Relaxed structures: Pm-3m TlBr(110) on Fm-3m CeO2(110)

3 cells of TlBr(110) on 3 of CeO2(110), with [1-11] along [1-1-2]; the film is strained by −3.0% and −3.0% in the plane and +2.5% along its normal. The learned potential PET-MAD placed the film on the substrate, for up to three pairs of terminations. DFT then relaxed up to 6 Å on each side of the interface, with the rest of the substrate held and the rest of the film rigid, and the same atoms of each slab alone.

The interface (21 Br, 30 Ce, 60 O and 21 Tl atoms), relaxed in r2SCAN+rVV10:
132
Lattice="3.8341 5.4222 0 -7.6681 5.4222 0 0 0 50.4" pbc="T T F"
O 0 1.415 6.501
O -3.842 3.987 6.505
O -0.008 3.988 6.505
O -3.834 6.837 6.501
O 0 6.837 6.501
O -3.843 9.41 6.505
Ce -1.916 2.706 6.629
Ce -5.75 8.128 6.629
Ce -1.916 8.128 6.629
Ce -3.833 5.419 8.265
Ce 0.001 5.419 8.265
Ce -3.833 10.841 8.265
O -1.915 1.36 8.376
O -1.917 4.057 8.376
O 1.917 4.057 8.376
O -5.748 6.782 8.376
O -1.915 6.782 8.376
O -1.917 9.479 8.376
O 0.001 1.354 10.292
Ce -1.917 2.711 10.336
Ce 1.918 2.711 10.336
O -3.835 4.06 10.291
O -0.001 4.06 10.291
O -3.833 6.776 10.292
O 0.001 6.776 10.292
Ce -1.916 8.133 10.336
O -3.835 9.482 10.291
Ce 0 0 12.2
O -1.917 1.356 12.2
O -5.751 4.067 12.2
O -1.917 4.067 12.2
O 1.917 4.067 12.2
Ce -3.834 5.422 12.2
Ce 0 5.422 12.2
O -5.751 6.778 12.2
O -1.917 6.778 12.2
O 0 1.356 14.117
Ce -1.917 2.711 14.117
Ce 1.917 2.711 14.117
O -3.834 4.067 14.117
O 0 4.067 14.117
O -3.834 6.778 14.117
O 0 6.778 14.117
Ce -1.917 8.133 14.117
O -3.834 9.489 14.117
Ce 0 0 16.034
O -1.917 1.356 16.034
O -5.751 4.067 16.034
O -1.917 4.067 16.034
O 1.917 4.067 16.034
Ce -3.834 5.422 16.034
Ce 0 5.422 16.034
O -5.751 6.778 16.034
O -1.917 6.778 16.034
O 0 1.356 17.951
Ce -1.917 2.711 17.951
Ce 1.917 2.711 17.951
O -3.834 4.067 17.951
O 0 4.067 17.951
O -3.834 6.778 17.951
O 0 6.778 17.951
Ce -1.917 8.133 17.951
O -3.834 9.489 17.951
Ce -3.832 5.424 19.848
Ce 0 5.422 19.831
Ce 3.832 5.421 19.848
O -1.919 4.069 19.866
O 1.927 4.065 19.864
O -5.743 6.775 19.875
O -1.927 6.78 19.863
O 1.92 6.775 19.866
O -1.926 9.492 19.874
O 0.012 1.35 21.784
Ce -1.918 2.71 21.843
O -3.848 4.072 21.782
O 0.021 4.07 21.758
O -3.821 6.775 21.812
O -0.02 6.773 21.756
O -3.846 9.493 21.813
Ce -5.756 8.117 21.854
Ce -1.911 8.149 21.852
Ce 0 5.42 23.522
O -1.905 4.165 23.596
Ce -3.789 5.437 23.59
Ce 3.791 5.409 23.591
O 1.901 6.68 23.601
O -5.732 4.121 23.711
O 1.871 4.083 23.71
O -5.77 6.722 23.71
O -1.867 6.762 23.706
Tl 1.524 2.498 25.942
Tl -1.492 8.341 25.922
Br -3.687 6.026 26.571
Br -3.935 10.25 26.58
Br -1.861 2.731 26.827
Tl 0.099 5.474 27.121
Tl -0.998 1.092 29.519
Br 0.822 3.768 29.484
Tl -2.713 4.385 29.486
Br -0.7 7.131 29.483
Tl -3.778 8.151 29.551
Br -5.699 5.443 29.716
Br -1.857 2.739 32.436
Tl -5.052 3.642 32.436
Tl 0.06 5.45 32.436
Br -3.135 6.353 32.436
Tl -6.33 7.257 32.436
Br -4.413 9.968 32.436
Tl -1.218 0.931 35.3
Br 0.699 3.642 35.3
Tl -2.496 4.546 35.3
Br -5.691 5.45 35.3
Br -0.579 7.257 35.3
Tl -3.774 8.161 35.3
Br -1.857 2.739 38.165
Tl -5.052 3.642 38.165
Tl 0.06 5.45 38.165
Br -3.135 6.353 38.165
Tl -6.33 7.257 38.165
Br -4.413 9.968 38.165
Tl -1.216 0.943 41.083
Br 0.697 3.658 41.084
Tl -2.494 4.558 41.083
Br -5.693 5.465 41.084
Br -0.581 7.273 41.084
Tl -3.772 8.172 41.083
Br -1.871 2.756 43.88
Tl -5.06 3.656 43.856
Tl 0.052 5.464 43.856
Br -3.149 6.371 43.88
Tl -6.338 7.271 43.856
Br -4.427 9.986 43.88

The strained slab of Pm-3m TlBr(110) alone (21 Br and 21 Tl atoms), relaxed in r2SCAN+rVV10:
42
Lattice="3.8341 5.4222 0 -7.6681 5.4222 0 0 0 30.24" pbc="T T F"
Br -1.867 2.746 6.536
Br -3.15 6.358 6.536
Br -4.431 9.971 6.537
Tl -5.06 3.649 6.561
Tl 0.046 5.454 6.558
Tl -6.322 7.274 6.559
Tl -1.218 0.919 9.33
Br 0.693 3.636 9.339
Tl -2.494 4.533 9.345
Br -5.691 5.443 9.333
Br -0.582 7.25 9.334
Tl -3.774 8.153 9.345
Br -1.855 2.717 12.26
Tl -5.05 3.621 12.26
Tl 0.062 5.428 12.26
Br -3.133 6.332 12.26
Tl -6.328 7.236 12.26
Br -4.411 9.947 12.26
Tl -1.216 0.91 15.124
Br 0.701 3.621 15.124
Tl -2.494 4.525 15.124
Br -5.689 5.428 15.124
Br -0.577 7.236 15.124
Tl -3.772 8.14 15.124
Br -1.855 2.717 17.988
Tl -5.05 3.621 17.988
Tl 0.062 5.428 17.988
Br -3.133 6.332 17.988
Tl -6.328 7.236 17.988
Br -4.411 9.947 17.988
Tl -1.214 0.922 20.906
Br 0.7 3.637 20.908
Tl -2.492 4.537 20.906
Br -5.69 5.444 20.908
Br -0.578 7.252 20.908
Tl -3.77 8.151 20.906
Br -1.868 2.735 23.704
Tl -5.058 3.635 23.68
Tl 0.054 5.443 23.68
Br -3.146 6.35 23.704
Tl -6.336 7.25 23.68
Br -4.424 9.965 23.704
